Relaxed crystal structures

KScGeO4 (Pnma), relaxed in r2SCAN+rVV10:
{"group": "Pnma", "cell": {"a": 12.804, "b": 6.711, "c": 5.03}, "sites": [["Sc", "4a", 0, 0, 0], ["K", "4c", 0.2302, 0.25, 0.4889], ["Ge", "4c", 0.4343, 0.25, 0.9211], ["O", "4c", 0.0544, 0.25, 0.7745], ["O", "4c", 0.4378, 0.25, 0.2692], ["O", "8d", 0.1196, 0.5348, 0.2779]]}

RbYGeO4 (Pnma), relaxed in r2SCAN+rVV10:
{"group": "Pnma", "cell": {"a": 13.396, "b": 7.312, "c": 5.152}, "sites": [["Y", "4a", 0, 0, 0], ["Rb", "4c", 0.2273, 0.25, 0.4697], ["Ge", "4c", 0.4321, 0.25, 0.92], ["O", "4c", 0.0489, 0.25, 0.7625], ["O", "4c", 0.444, 0.25, 0.2595], ["O", "8d", 0.1221, 0.5509, 0.2925]]}

CaPbGeO4 (Pnma), relaxed in r2SCAN+rVV10:
{"group": "Pnma", "cell": {"a": 11.544, "b": 7.271, "c": 5.256}, "sites": [["Ca", "4a", 0, 0, 0], ["Pb", "4c", 0.2173, 0.25, 0.4755], ["Ge", "4c", 0.4156, 0.25, 0.9254], ["O", "4c", 0.0529, 0.25, 0.7398], ["O", "4c", 0.4374, 0.25, 0.2529], ["O", "8d", 0.1561, 0.5591, 0.288]]}

CaPbGeO4 (Pnma), relaxed in PBEsol:
{"group": "Pnma", "cell": {"a": 11.643, "b": 7.216, "c": 5.272}, "sites": [["Ca", "4a", 0, 0, 0], ["Pb", "4c", 0.2186, 0.25, 0.4826], ["Ge", "4c", 0.4156, 0.25, 0.9257], ["O", "4c", 0.0519, 0.25, 0.7396], ["O", "4c", 0.4338, 0.25, 0.2542], ["O", "8d", 0.1553, 0.557, 0.2862]]}

MgSnGeO4 (Pnma), relaxed in PBEsol:
{"group": "Pnma", "cell": {"a": 14.485, "b": 6.12, "c": 4.971}, "sites": [["Mg", "4a", 0, 0, 0], ["Sn", "4c", 0.168, 0.25, 0.5294], ["Ge", "4c", 0.4302, 0.25, 0.9407], ["O", "4c", 0.0398, 0.25, 0.7464], ["O", "4c", 0.4375, 0.25, 0.2865], ["O", "8d", 0.1117, 0.5056, 0.2915]]}

MgSnGeO4 (Pnma), no spin, relaxed in r2SCAN+rVV10:
{"group": "Pnma", "cell": {"a": 14.272, "b": 6.079, "c": 4.926}, "sites": [["Mg", "4a", 0, 0, 0], ["Sn", "4c", 0.1709, 0.25, 0.5318], ["Ge", "4c", 0.429, 0.25, 0.9393], ["O", "4c", 0.0402, 0.25, 0.7457], ["O", "4c", 0.4359, 0.25, 0.2876], ["O", "8d", 0.1125, 0.5032, 0.2908]]}

KLaGeO4 (Pnma), relaxed in r2SCAN+rVV10:
{"group": "Pnma", "cell": {"a": 12.181, "b": 6.886, "c": 5.614}, "sites": [["K", "4a", 0, 0, 0], ["La", "4c", 0.2153, 0.25, 0.5095], ["Ge", "4c", 0.3928, 0.25, 0.9509], ["O", "4c", 0.0314, 0.25, 0.6344], ["O", "4c", 0.3729, 0.25, 0.258], ["O", "8d", 0.1762, 0.5532, 0.3061]]}

BaCaGeO4 (Pnma), relaxed in r2SCAN+rVV10:
{"group": "Pnma", "cell": {"a": 12.381, "b": 7.339, "c": 5.223}, "sites": [["Ca", "4a", 0, 0, 0], ["Ba", "4c", 0.221, 0.25, 0.4559], ["Ge", "4c", 0.4219, 0.25, 0.9161], ["O", "4c", 0.0494, 0.25, 0.7453], ["O", "4c", 0.4322, 0.25, 0.2506], ["O", "8d", 0.1454, 0.5581, 0.2855]]}

RbYGeO4 (Pnma), no spin, relaxed in r2SCAN+rVV10:
{"group": "Pnma", "cell": {"a": 11.737, "b": 6.734, "c": 5.586}, "sites": [["Rb", "4a", 0, 0, 0], ["Y", "4c", 0.2145, 0.25, 0.5165], ["Ge", "4c", 0.3824, 0.25, 0.9654], ["O", "4c", 0.0301, 0.25, 0.5935], ["O", "4c", 0.3581, 0.25, 0.2709], ["O", "8d", 0.1891, 0.552, 0.3148]]}

RbLaGeO4 (Pnma), relaxed in r2SCAN+rVV10:
{"group": "Pnma", "cell": {"a": 12.239, "b": 6.996, "c": 5.722}, "sites": [["Rb", "4a", 0, 0, 0], ["La", "4c", 0.2124, 0.25, 0.5161], ["Ge", "4c", 0.3849, 0.25, 0.961], ["O", "4c", 0.0253, 0.25, 0.606], ["O", "4c", 0.3619, 0.25, 0.2614], ["O", "8d", 0.1825, 0.5563, 0.3173]]}

KScGeO4 (Pnma), no spin, relaxed in r2SCAN+rVV10:
{"group": "Pnma", "cell": {"a": 11.164, "b": 6.378, "c": 5.346}, "sites": [["K", "4a", 0, 0, 0], ["Sc", "4c", 0.2188, 0.25, 0.509], ["Ge", "4c", 0.3857, 0.25, 0.9635], ["O", "4c", 0.0409, 0.25, 0.6031], ["O", "4c", 0.3632, 0.25, 0.2828], ["O", "8d", 0.1898, 0.5439, 0.3028]]}

KYGeO4 (Pnma), relaxed in r2SCAN+rVV10:
{"group": "Pnma", "cell": {"a": 11.676, "b": 6.59, "c": 5.491}, "sites": [["K", "4a", 0, 0, 0], ["Y", "4c", 0.2175, 0.25, 0.5119], ["Ge", "4c", 0.3896, 0.25, 0.9575], ["O", "4c", 0.0355, 0.25, 0.6205], ["O", "4c", 0.3684, 0.25, 0.2695], ["O", "8d", 0.1832, 0.5478, 0.3047]]}
